Relaxed surfaces of YNi4Zn (Cmmm)

Miller indices refer to the conventional cell with roughly a = 4.9 Å, b = 8.5 Å, c = 4.0 Å. A slab's termination, or an adsorbate's site, needn't be the most stable one. Unless it was free, the lattice is the bulk crystal's, which may come from another functional.

A (010) slab (8 Ni, 2 Y and 2 Zn atoms), relaxed in RPBE with the first 6 atoms held:
12
Lattice="4.062 0 0 0 4.9755 0 0 0 22.4447" pbc="T T F"
Ni 0 0 6.606
Ni 2.031 1.203 7.156
Ni 2.031 3.772 7.156
Ni 0 2.488 7.371
Y 0 0 9.21
Zn 2.031 2.488 9.21
Ni 0 2.488 10.733
Ni 2.031 1.264 11.444
Ni 2.031 3.712 11.444
Ni 0 0 12.067
Y 0 2.488 13.343
Zn 2.031 0 13.588

A (010) slab (8 Ni, 2 Y and 2 Zn atoms), relaxed in RPBE with the first 6 atoms held:
12
Lattice="4.062 0 0 0 4.9755 0 0 0 22.4447" pbc="T T F"
Zn 2.031 0 6.396
Y 0 2.488 6.622
Ni 0 0 7.891
Ni 2.031 1.244 8.567
Ni 2.031 3.732 8.567
Ni 0 2.488 9.21
Y 0 0 10.773
Zn 2.031 2.488 10.767
Ni 0 2.488 12.605
Ni 2.031 1.203 12.818
Ni 2.031 3.772 12.818
Ni 0 0 13.374

A (010) slab with H added as an adsorbate (1 H, 16 Ni, 4 Y and 4 Zn atoms), relaxed in RPBE with the first 12 atoms held:
25
Lattice="4.062 4.9755 0 -4.062 4.9755 0 0 0 22.4447" pbc="T T F"
Zn -2.031 4.975 6.396
Zn 2.031 4.975 6.396
Y 0 2.488 6.622
Y 0 7.463 6.622
Ni 0 0 7.891
Ni 0 4.975 7.891
Ni -2.031 3.732 8.567
Ni 2.031 3.732 8.567
Ni -2.031 6.219 8.567
Ni 2.031 6.219 8.567
Ni 0 2.488 9.21
Ni 0 7.463 9.21
Zn -2.03 2.502 10.766
Y 0.01 4.975 10.767
Y 4.061 4.975 10.776
Zn -2.03 7.449 10.766
Ni -0.013 2.498 12.538
Ni -0.013 7.453 12.538
Ni 2.03 3.773 12.799
Ni 2.03 6.178 12.799
Ni -2.032 3.746 12.871
Ni -2.032 6.205 12.871
Ni 0.027 4.975 13.369
Ni 4.034 4.975 13.387
H -2.474 4.975 13.947

A (010) slab with H added as an adsorbate (1 H, 16 Ni, 4 Y and 4 Zn atoms), relaxed in RPBE with the first 12 atoms held:
25
Lattice="4.062 4.9755 0 -4.062 4.9755 0 0 0 22.4447" pbc="T T F"
Zn -2.031 4.975 6.396
Zn 2.031 4.975 6.396
Y 0 2.488 6.622
Y 0 7.463 6.622
Ni 0 0 7.891
Ni 0 4.975 7.891
Ni -2.031 3.732 8.567
Ni 2.031 3.732 8.567
Ni -2.031 6.219 8.567
Ni 2.031 6.219 8.567
Ni 0 2.488 9.21
Ni 0 7.463 9.21
Zn 2.031 2.495 10.762
Y -4.054 4.975 10.778
Y -0.008 4.975 10.778
Zn 2.031 7.456 10.762
Ni 0 2.488 12.527
Ni 0 7.463 12.527
Ni -2.031 3.777 12.8
Ni -2.031 6.173 12.8
Ni 2.031 3.738 12.863
Ni 2.031 6.212 12.863
Ni -4.058 4.975 13.394
Ni -0.004 4.975 13.394
H 2.031 4.975 13.956

A (010) slab with H added as an adsorbate (1 H, 16 Ni, 4 Y and 4 Zn atoms), relaxed in RPBE with the first 12 atoms held:
25
Lattice="4.062 4.9755 0 -4.062 4.9755 0 0 0 22.4447" pbc="T T F"
Ni 0 0 6.606
Ni 0 4.975 6.606
Ni -2.031 3.772 7.156
Ni 2.031 3.772 7.156
Ni -2.031 6.179 7.156
Ni 2.031 6.179 7.156
Ni 0 2.488 7.371
Ni 0 7.463 7.371
Y 0 0 9.21
Zn -2.031 2.488 9.21
Zn 2.031 2.488 9.21
Y 0 4.975 9.21
Ni 0.003 2.506 10.755
Ni -0.003 7.481 10.755
Ni -2.031 3.743 11.415
Ni 2.031 3.766 11.363
Ni -2.031 6.266 11.452
Ni 2.031 6.261 11.481
Ni 0.002 0.029 12.083
Ni -0.002 5.005 12.083
Y 0.089 2.534 13.391
Y -0.089 7.509 13.391
Zn -2.031 4.917 13.581
Zn 2.031 4.974 13.603
H 2.031 3.334 14.496

A (010) slab with H added as an adsorbate (1 H, 16 Ni, 4 Y and 4 Zn atoms), relaxed in RPBE with the first 12 atoms held:
25
Lattice="4.062 4.9755 0 -4.062 4.9755 0 0 0 22.4447" pbc="T T F"
Ni 0 0 6.606
Ni 0 4.975 6.606
Ni -2.031 3.772 7.156
Ni 2.031 3.772 7.156
Ni -2.031 6.179 7.156
Ni 2.031 6.179 7.156
Ni 0 2.488 7.371
Ni 0 7.463 7.371
Y 0 0 9.21
Zn -2.031 2.488 9.21
Zn 2.031 2.488 9.21
Y 0 4.975 9.21
Ni -0.001 2.487 10.716
Ni -0.001 7.464 10.716
Ni 2.028 3.712 11.428
Ni 2.028 6.239 11.428
Ni -2.032 3.7 11.501
Ni -2.032 6.251 11.501
Ni 0.002 4.975 12.064
Ni 4.055 4.975 12.06
Y -0.003 2.488 13.324
Y -0.003 7.463 13.324
Zn -2.035 4.975 13.613
Zn 2.029 4.975 13.568
H -2.032 4.975 15.21

A (010) slab with N added as an adsorbate (1 N, 16 Ni, 4 Y and 4 Zn atoms), relaxed in RPBE with the first 12 atoms held:
25
Lattice="4.062 4.9755 0 -4.062 4.9755 0 0 0 22.4447" pbc="T T F"
Zn -2.031 4.975 6.396
Zn 2.031 4.975 6.396
Y 0 2.488 6.622
Y 0 7.463 6.622
Ni 0 0 7.891
Ni 0 4.975 7.891
Ni -2.031 3.732 8.567
Ni 2.031 3.732 8.567
Ni -2.031 6.219 8.567
Ni 2.031 6.219 8.567
Ni 0 2.488 9.21
Ni 0 7.463 9.21
Zn -2.031 2.514 10.732
Zn -2.031 7.436 10.732
Y -4.034 4.975 10.803
Y -0.028 4.975 10.803
Ni 0 2.487 12.413
Ni 0 7.463 12.413
Ni -2.031 3.816 12.829
Ni -2.031 6.134 12.829
Ni 2.031 3.596 12.874
Ni 2.031 6.354 12.874
Ni 0.137 4.975 13.563
Ni 3.925 4.975 13.563
N 2.031 4.975 13.98

A (010) slab with N added as an adsorbate (1 N, 16 Ni, 4 Y and 4 Zn atoms), relaxed in RPBE with the first 12 atoms held:
25
Lattice="4.062 4.9755 0 -4.062 4.9755 0 0 0 22.4447" pbc="T T F"
Ni 0 0 6.606
Ni 0 4.975 6.606
Ni -2.031 3.772 7.156
Ni 2.031 3.772 7.156
Ni -2.031 6.179 7.156
Ni 2.031 6.179 7.156
Ni 0 2.488 7.371
Ni 0 7.463 7.371
Y 0 0 9.21
Zn -2.031 2.488 9.21
Zn 2.031 2.488 9.21
Y 0 4.975 9.21
Ni 0.001 2.508 10.82
Ni -0.001 7.483 10.82
Ni -2.031 3.8 11.309
Ni 2.031 3.77 11.357
Ni 2.031 6.26 11.397
Ni -2.031 6.283 11.514
Ni -0.016 0.054 12.032
Ni 0.016 5.029 12.032
Zn 2.031 4.886 13.532
Y -0.176 2.548 13.579
Zn -2.031 4.932 13.602
Y 0.176 7.524 13.579
N -2.031 3.158 14.45
